Relaxed structures: Zr3Y on amorphous ZrO2

The learned potential PET-MAD made the oxide and the electrode by melting and quenching. DFT then relaxed the atoms toward forces of 0.1 eV/Å.

A periodic stack of oxide and electrode (O84Y12Zr77), relaxed in r2SCAN:
173
Lattice="10.5 0 0 0 10.5 0 0 0 25.52" pbc="T T T"
Zr 6.67 8.314 0.071
Zr 7.953 1.643 0.244
Zr 4.025 10.301 0.401
Zr 3.849 3.18 0.562
O 0.341 5.121 0.573
O 7.315 10.238 0.801
O 7.535 3.687 0.857
O 1.916 2.683 1.01
O 9.818 2.478 1.123
O 6.02 6.54 1.082
Zr 9.938 6.721 1.092
O 5.067 8.851 1.401
O 2.183 10.438 1.436
O 2.545 7.601 1.582
O 4.717 1.422 1.722
O 4.099 4.714 1.879
O 10.287 10.465 1.912
O 8.207 8.059 2.049
Zr 4.344 7.068 2.274
O 7.688 1.579 2.545
Zr 1.061 1.708 2.539
Zr 8.631 3.513 2.634
O 8.817 5.578 2.611
Zr 8.358 10.005 2.575
O 0.146 7.548 2.887
Zr 1.721 8.867 2.912
O 10.457 3.139 3.512
Zr 5.64 1.121 3.604
O 2.687 2.622 3.635
O 3.575 8.583 3.728
Zr 3.905 4.269 3.943
Zr 8.934 7.101 3.933
O 6.685 9.873 3.852
O 5.682 3.107 3.982
O 2.445 5.678 4.029
O 5.123 6.264 3.983
O 1.462 0.235 4.061
O 9.167 9.36 4.445
O 8.204 3.649 4.679
O 4.207 0.548 5.043
O 1.334 8.338 5.192
O 10.015 5.944 5.338
O 7.502 7.372 5.396
O 6.869 1.213 5.624
Zr 2.334 1.789 5.558
Zr 10.056 3.511 5.554
Zr 1.602 6.234 5.643
Zr 3.396 9.151 5.704
O 0.035 1.583 5.842
Zr 7.444 9.505 5.85
Zr 6.498 3.424 5.929
O 4.695 4.637 5.906
Zr 0.178 10.006 5.913
Zr 5.54 6.628 5.995
O 1.523 3.984 6.139
O 3.38 7.138 6.349
O 5.481 8.864 6.325
O 2.075 10.432 6.636
O 6.861 5.266 6.921
O 9.289 8.829 6.926
Zr 5.315 0.921 7.063
Y 8.766 6.345 7.275
Zr 3.809 3.435 7.43
O 9.326 3.981 7.434
Y 0.923 3.835 8.469
Zr 2.732 0.614 8.576
Y 3.008 6.906 8.641
Zr 5.425 8.764 8.637
Zr 5.897 5.498 9.002
Zr 9.817 8.973 9.001
Zr 8.373 3.3 9.334
Zr 7.452 0.144 9.761
Zr 5.428 2.399 9.833
Zr 10.395 1.153 10.037
Zr 7.791 7.185 10.34
Zr 0.223 6.467 10.484
Zr 2.153 9.136 10.68
Y 3.158 4.457 10.955
Zr 4.868 10.213 11.419
Zr 6.924 4.559 11.702
Zr 4.925 7.091 11.706
Zr 2.231 1.489 11.779
Zr 9.981 3.826 12.096
Zr 10.417 9.479 12.134
Zr 8.156 1.566 12.184
Zr 5.165 2.303 12.914
Zr 2.02 6.81 12.907
Y 7.389 8.948 12.915
Zr 9.724 6.714 13.512
Zr 1.756 3.906 13.893
Y 2.785 9.711 13.955
Zr 4.215 5.051 14.266
Zr 7.004 6.039 14.284
Zr 0.303 1.696 14.563
Zr 7.454 2.99 14.798
Zr 9.901 9.552 14.95
Zr 5.04 7.801 15.192
Zr 3.847 1.964 15.335
Zr 6.52 0.217 15.373
Y 9.68 4.57 16.178
Y 1.824 6.92 16.258
Y 8.165 7.787 16.829
Zr 2.162 3.711 16.942
Zr 8.96 1.452 17.075
Y 1.951 0.03 17.401
Y 5.218 5.515 17.425
Zr 5.343 9.205 17.868
Y 5.676 1.991 18.166
O 1.286 7.26 18.424
O 9.001 6.064 18.62
O 7.244 8.448 18.778
O 5.93 4.043 18.897
O 3.507 9.36 18.886
O 7.941 1.966 18.976
O 1.751 3.558 19.061
Zr 0.582 5.422 19.063
Zr 7.972 4.035 19.191
O 5.776 0.094 19.502
O 1.717 0.647 19.55
Zr 0.252 2.268 19.496
Zr 3.053 7.342 19.49
Zr 7.924 10.335 19.512
O 4.083 2.172 19.708
Zr 3.653 4.135 20.081
O 4.633 6.179 20.061
Zr 8.19 7.203 20.28
O 9.359 8.922 20.285
Zr 3.778 0.322 20.431
O 9.811 4.063 20.401
O 2.071 5.662 20.627
O 7.397 5.38 20.746
O 1.911 8.44 20.92
Zr 0.536 9.959 20.858
O 10.209 1.358 21.29
O 6.69 7.871 21.511
O 7.655 0.113 21.59
O 4.426 9.162 21.71
O 7.775 2.771 21.771
O 2.436 3.353 21.761
O 4.903 4.219 21.838
O 2.33 0.213 22.025
O 9.245 6.594 22.037
Zr 5.681 6.153 22.129
O 4.789 1.322 22.206
Zr 8.944 4.442 22.307
Zr 6.188 9.66 22.639
O 3.692 6.66 22.73
Zr 2.11 5.281 22.752
Zr 2.728 8.51 22.834
Zr 8.971 1.077 22.894
Zr 6.058 2.844 22.859
O 10.332 9.66 22.864
Zr 2.765 1.886 23.115
O 7.126 4.811 23.228
O 0.255 4.623 23.255
O 1.218 7.154 23.257
Zr 9.594 7.872 23.561
O 7.785 8.864 23.811
O 7.003 1.305 23.948
O 9.121 2.927 24.003
O 5.945 6.862 24.079
O 1.07 1.52 24.18
O 2.555 3.894 24.357
O 5.282 9.503 24.454
O 2.497 9.561 24.572
O 5.362 3.746 24.743
O 3.896 1.514 24.779
O 9.333 0.478 24.858
Zr 0.465 3.426 25.048
O 8.472 6.594 25.135
Zr 6.725 5.239 25.247
O 10.465 8.348 25.429
Zr 0.674 10.265 25.374

A periodic stack of oxide and electrode (O84Y12Zr77), relaxed in r2SCAN:
173
Lattice="10.5 0 0 0 10.5 0 0 0 24.9095" pbc="T T T"
O 5.067 10.287 0.051
O 1.379 0.706 0.213
Zr 8.428 2.556 0.152
Zr 2.101 5.687 0.167
Zr 2.677 2.251 0.573
O 9.146 0.669 0.712
O 5.387 6.703 0.669
O 6.564 1.697 0.763
O 7.082 4.368 0.913
O 2.885 7.418 1.007
O 7.244 9.082 1.181
O 8.476 6.727 1.292
O 3.039 4.295 1.475
O 0.632 6.155 1.464
Zr 5.449 3.515 1.64
O 9.965 9.052 1.845
O 4.222 1.593 1.93
Zr 9.472 5.012 2.015
Zr 5.946 0.119 2.092
Zr 0.152 0.638 2.086
O 9.251 2.844 2.073
O 4.647 8.964 2.202
O 1.728 2.04 2.438
Zr 4.587 7.012 2.701
Zr 1.083 7.834 2.71
O 1.744 9.852 2.83
Zr 8.176 8.201 2.916
O 6.543 2.555 3.177
O 6.591 6.909 3.228
O 4.831 4.631 3.293
O 0.501 4.432 3.382
O 2.634 6.49 3.41
O 7.505 10.233 3.4
Zr 2.453 4.308 3.487
Zr 3.087 0.759 3.595
O 9.873 7.147 3.703
O 8.47 4.62 3.876
O 10.011 1.088 3.953
Zr 8.557 2.606 4.068
O 5.025 0.407 4.201
O 3.35 2.74 4.421
Zr 5.384 2.978 4.845
O 4.601 7.232 4.823
O 7.682 8.311 5.053
Y 10.181 5.222 5.335
Zr 6.467 6.422 5.271
O 2.2 0.52 5.418
O 2.127 5.007 5.488
Zr 7.008 10.259 5.482
O 7.134 1.873 5.598
Zr 2.578 7.1 5.58
O 9.747 2.973 5.827
O 6.002 4.547 5.912
Zr 0.269 1.029 6.035
O 9.074 10.263 6.165
O 8.326 6.201 6.362
Zr 9.306 8.123 6.518
O 4.525 2.223 6.658
O 0.589 7.042 6.661
O 3.064 8.639 6.875
Zr 3.552 0.249 7.018
O 5.619 10.313 7.008
Y 2.919 3.718 7.143
Y 6.368 2.057 7.911
Zr 9.819 3.396 8.054
Y 7.322 5.842 8.326
Zr 4.183 7.269 8.291
Zr 1.504 8.87 8.488
Zr 9.182 10.282 8.508
Zr 0.742 5.927 8.62
Zr 6.266 9.216 8.705
Zr 1.334 1.353 8.966
Zr 3.605 5.116 10.064
Zr 9.202 8.082 10.343
Zr 8.745 2.106 10.352
Zr 3.684 9.206 10.693
Y 4.106 1.841 10.751
Zr 6.441 4.092 10.842
Zr 1.08 3.536 10.889
Zr 9.178 5.31 10.952
Zr 1.518 7.082 11.256
Zr 6.018 7.056 11.336
Zr 0.535 10.403 11.294
Y 6.922 10.196 11.689
Zr 4.188 4.481 12.669
Zr 9.271 3.214 13.012
Zr 6.424 2.411 13.438
Zr 8.888 7.434 13.386
Zr 3.58 7.308 13.515
Y 4.176 0.146 13.815
Zr 1.336 1.747 13.796
Zr 1.177 8.971 13.928
Zr 9.255 0.13 13.983
Y 1.115 5.172 13.997
Zr 6.942 5.101 14.065
Zr 6.153 7.978 14.549
Zr 4.077 3.464 15.126
Zr 9.174 2.712 15.87
Y 6.914 0.412 16.092
Zr 3.566 8.93 16.215
Zr 9.329 5.598 16.381
Zr 3.807 6.002 16.538
Zr 8.621 8.454 16.645
Zr 0.985 0.093 16.654
Zr 0.951 7.564 16.77
Y 1.504 3.656 17.076
Y 6.584 4.288 17.378
O 7.867 2.238 17.506
Y 4.173 1.317 17.587
O 7.6 6.854 17.794
O 7.764 9.868 18.074
O 2.574 5.241 18.274
O 5.124 5.852 18.259
O 10.019 5.534 18.516
Zr 5.731 7.839 18.463
O 5.564 2.834 18.924
Zr 9.253 3.473 18.9
O 1.256 7.563 18.873
O 0.962 10.434 18.906
Zr 7.101 1.077 19.096
Zr 2.644 8.989 19.179
O 0.773 3.51 19.321
Zr 4.156 4.274 19.325
O 5.238 0.118 19.361
Zr 9.587 9.679 19.386
O 9.369 1.469 19.649
O 3.139 2.3 19.606
O 7.649 4.657 19.595
Zr 8.571 6.674 19.662
Zr 1.238 5.706 19.821
O 4.245 7.943 20.03
Zr 1.189 1.636 20.159
O 6.916 7.688 20.402
O 9.646 8.122 20.747
O 7.945 10.169 20.721
Zr 4.425 1.06 20.877
O 6.965 1.97 20.893
O 2.861 4.888 20.907
O 5.282 5.265 20.915
O 2.662 0.074 20.974
O 10.191 5.679 21.261
O 1.976 7.265 21.346
O 8.989 3.409 21.508
Zr 6.843 3.961 21.52
O 0.185 0.458 21.656
Zr 4.069 6.721 21.679
Zr 8.704 1.332 21.939
O 1.371 2.978 21.885
O 4.875 2.835 21.974
Zr 6.945 8.93 22.092
Zr 0.278 7.466 22.348
O 5.491 10.487 22.258
Zr 3.133 3.67 22.688
Zr 10.345 4.061 22.931
O 7.192 5.196 23.01
O 5.319 7.775 22.988
Zr 1.642 0.026 23.178
O 7.214 2.485 23.301
O 7.95 10.371 23.326
O 3.204 1.469 23.412
O 3.45 5.616 23.414
O 8.067 7.788 23.528
O 2.833 8.972 23.512
O 9.803 2.159 23.578
O 0.669 5.972 23.614
O 0.116 9.045 23.661
Zr 5.519 1.442 23.82
O 1.723 3.689 24.295
O 4.524 3.121 24.652
Zr 7.15 6.213 24.704
O 9.428 4.397 24.827
Zr 4.308 8.458 24.772
Zr 8.868 9.285 24.837

A periodic stack of oxide and electrode (O84Y12Zr77), relaxed in r2SCAN:
173
Lattice="10.5 0 0 0 10.5 0 0 0 25.4427" pbc="T T T"
Zr 10.429 3.863 0.004
O 2.964 0.17 0.164
Zr 7.21 5.078 0.237
O 8.997 2.26 0.432
Zr 4.131 6.958 0.401
Zr 9.013 8.915 0.392
O 1.417 2.459 0.547
O 5.085 8.774 0.719
O 2.364 7.991 0.902
Zr 6.955 1.821 0.97
O 0.441 10.217 1.03
O 1.026 4.93 1.259
O 5.69 5.972 1.386
O 10.098 7.574 1.434
O 7.534 8.008 1.594
O 8.229 10.402 1.569
O 5.633 0.527 1.679
O 6.561 3.683 1.673
O 8.6 5.234 1.814
O 3.546 3.51 1.933
Zr 2.468 9.804 2.01
Zr 9.857 1.084 2.204
Zr 1.36 6.676 2.28
O 3.57 6.467 2.485
O 10.141 3.094 2.613
Zr 6.229 9.31 2.558
Zr 1.651 3.285 2.843
Zr 4.872 4.739 2.808
O 1.647 1.075 3
O 7.909 1.839 3.03
Zr 8.666 7.01 2.966
Zr 8.174 3.87 3.335
O 4.166 9.613 3.349
O 1.999 8.431 3.435
O 1.719 5.045 3.722
O 0.013 6.847 3.822
O 5.911 7.653 3.928
O 9.896 0.392 4.083
O 6.223 3.913 4.13
Zr 3.813 7.646 4.268
O 8.269 5.614 4.432
O 6.562 10.219 4.436
O 8.555 8.345 4.51
O 4.096 5.17 4.742
O 3.933 2.18 4.943
Zr 1.212 0.772 5.146
Zr 8.249 1.153 5.08
O 1.238 2.909 5.099
O 8.84 3.208 5.277
Zr 4.769 0.403 5.422
Zr 10.146 7.567 5.648
O 2.293 7.001 5.706
Zr 5.095 3.571 5.849
Zr 2.098 4.941 5.785
Zr 6.832 8.558 5.855
O 4.533 8.675 5.936
O 6.357 1.825 5.953
O 0.6 9.334 6.073
O 2.833 0.186 6.341
O 10.492 5.561 6.401
Zr 8.263 5.003 6.462
O 8.146 10.139 6.49
O 6.302 5.064 6.755
O 8.299 7.22 6.766
Zr 10.399 2.916 6.931
O 3.631 4.458 7.207
Y 2.531 8.58 7.184
Y 9.97 10.273 7.777
Zr 7.04 1.061 7.858
Zr 2.804 1.136 8.305
Y 5.116 5.794 8.404
Zr 0.247 5.765 8.636
Zr 2.411 3.855 8.929
Zr 7.935 7.456 8.886
Zr 5.358 9.428 8.993
Zr 8.558 3.624 9.427
Y 5.402 2.262 10.155
Zr 2.69 9.482 10.305
Zr 0.188 1.157 10.404
Zr 10.438 8.417 10.435
Zr 7.768 10.166 10.492
Y 2.793 6.376 11.062
Zr 0.416 4.077 11.443
Zr 2.777 1.876 11.576
Zr 5.872 4.878 11.586
Zr 6.062 7.81 11.671
Y 8.741 6.344 12.013
Zr 8.067 2.574 12.155
Zr 4.988 10.325 12.327
Zr 1.676 9.431 12.967
Y 8.99 9.723 13.258
Zr 2.976 4.15 13.642
Zr 0.408 2.138 13.652
Zr 0.884 6.417 13.662
Zr 5.653 2.618 14.004
Zr 3.812 7.619 14.04
Zr 6.239 5.836 14.351
Zr 3.144 1.076 14.477
Zr 9.104 4.485 14.454
Zr 6.338 9.3 14.812
Zr 8.343 1.829 15.249
Zr 8.707 7.238 15.445
Y 0.566 10.261 16.245
Zr 3.99 5.5 16.371
Y 1.009 3.559 16.502
Zr 3.677 9.559 16.538
Y 1.271 6.977 16.874
Zr 4.217 2.591 16.959
Y 7.089 4.33 17.032
Zr 6.257 0.494 17.294
Zr 5.882 7.702 17.279
O 10.139 0.085 18.178
Y 8.734 8.808 18.306
O 4.938 9.539 18.53
O 0.866 4.126 18.638
O 4.483 6.089 18.807
O 3.231 2.612 18.86
O 1.867 6.722 19.053
O 7.528 0.162 19.207
Zr 2.889 4.606 19.155
O 7.532 4.667 19.183
Zr 3.516 7.98 19.218
O 6.953 7.767 19.257
Zr 3.368 0.661 19.379
Zr 9.554 4.368 19.489
O 8.775 2.442 19.649
Zr 9.892 0.79 20.025
Zr 6.664 2.433 19.976
Zr 6.152 6.05 20.274
Zr 6.174 9.595 20.312
O 9.823 6.151 20.426
O 2.496 9.438 20.434
O 5.161 0.899 20.493
Zr 0.664 7.604 20.536
O 9.831 9.159 20.481
O 1.159 1.562 20.623
O 5.536 3.932 20.622
O 4.801 8.168 20.983
O 2.406 4.364 21.275
O 9.942 3.888 21.535
O 2.279 7.123 21.738
O 8.986 0.63 21.927
O 7.271 8.917 21.878
O 4.889 5.854 21.98
O 7.13 2.48 22.068
Zr 1.242 2.954 22.146
O 7.51 5.688 22.085
Zr 3.116 8.916 22.422
O 10.289 7.467 22.531
Zr 9.536 5.59 22.618
Zr 9.121 9.155 22.626
Zr 6.019 4.131 22.748
Zr 6.064 7.451 22.838
Zr 3.037 5.57 22.995
O 4.807 9.733 23.195
O 1.522 9.803 23.19
O 4.157 3.793 23.344
Zr 8.335 1.716 23.585
O 2.37 1.994 23.593
O 1.026 4.702 23.584
O 10.354 2.314 23.745
O 3.808 7.427 23.786
O 8.156 8.099 24.182
O 6.051 5.888 24.271
O 9.584 10.318 24.293
O 7.103 3.364 24.478
O 6.985 0.601 24.63
Zr 1.083 0.652 24.604
O 9.057 5.141 24.553
Zr 4.957 0.001 25.039
O 3.26 5.23 25.116
Zr 3.327 3.119 25.174
O 4.954 2.07 25.319
